Relaxed structures: P4/mmm CoPt(101) on Pn-3m SiC2N4(111)

6 cells of CoPt(101) on 1 of SiC2N4(111), with [1-3-1] along [10-1]; the film is strained by +2.7% and +1.5% in the plane and −2.3% along its normal. The learned potential PET-MAD placed the film on the substrate, for up to three pairs of terminations. DFT then relaxed up to 6 Å on each side of the interface, with the rest of the substrate held and the rest of the film rigid, and the same atoms of each slab alone.

The strained slab of P4/mmm CoPt(101) alone (36 Co and 36 Pt atoms), relaxed in r2SCAN+rVV10:
72
Lattice="9.3895 0 0 -4.6948 8.1316 0 0 0 24" pbc="T T F"
Pt 0.998 1.169 6.657
Co 5.761 1.241 6.74
Pt -1.35 2.525 6.657
Co 3.413 2.596 6.74
Pt 5.692 3.88 6.657
Co 1.066 3.952 6.74
Pt 3.345 5.235 6.657
Co -1.281 5.307 6.74
Pt 0.997 6.591 6.657
Co -3.629 6.662 6.74
Pt -1.35 7.946 6.657
Co 3.413 8.017 6.74
Co -0.503 1.286 8.792
Pt 4.174 1.255 8.796
Pt 1.827 2.61 8.796
Co 6.539 2.641 8.792
Pt -0.521 3.965 8.796
Co 4.191 3.996 8.792
Pt -2.868 5.32 8.796
Co 1.844 5.351 8.792
Co -0.503 6.707 8.792
Pt 4.174 6.676 8.796
Pt 1.827 8.031 8.797
Co -2.851 8.062 8.792
Co 2.618 1.27 10.926
Pt 7.317 1.256 10.931
Co 0.271 2.626 10.926
Pt 4.97 2.611 10.931
Co -2.077 3.981 10.926
Pt 2.623 3.966 10.931
Pt 0.275 5.322 10.931
Co 4.966 5.336 10.926
Pt -2.072 6.677 10.931
Co 2.618 6.691 10.926
Pt -4.42 8.032 10.931
Co 0.271 8.047 10.926
Pt 1.076 1.291 13.06
Co 5.771 1.291 13.06
Pt -1.272 2.646 13.06
Co 3.423 2.646 13.06
Co 1.076 4.001 13.06
Pt 5.771 4.001 13.06
Co -1.272 5.357 13.06
Pt 3.423 5.357 13.06
Co -3.619 6.712 13.06
Pt 1.076 6.712 13.06
Pt -1.272 8.067 13.06
Co 3.423 8.067 13.06
Co -0.47 1.324 15.179
Pt 4.224 1.324 15.179
Pt 1.877 2.679 15.179
Co 6.572 2.679 15.179
Pt -0.47 4.034 15.179
Co 4.224 4.034 15.179
Pt -2.818 5.389 15.179
Co 1.877 5.389 15.179
Co -0.47 6.745 15.179
Pt 4.224 6.745 15.179
Co -2.818 8.1 15.179
Pt 1.877 8.1 15.179
Pt 0.331 0.001 17.298
Co 5.026 0.001 17.298
Co 2.679 1.356 17.298
Pt 7.373 1.356 17.298
Co 0.331 2.712 17.298
Pt 5.026 2.712 17.298
Co -2.016 4.067 17.298
Pt 2.679 4.067 17.298
Pt 0.331 5.422 17.298
Co 5.026 5.422 17.298
Pt -2.016 6.777 17.298
Co 2.679 6.777 17.298
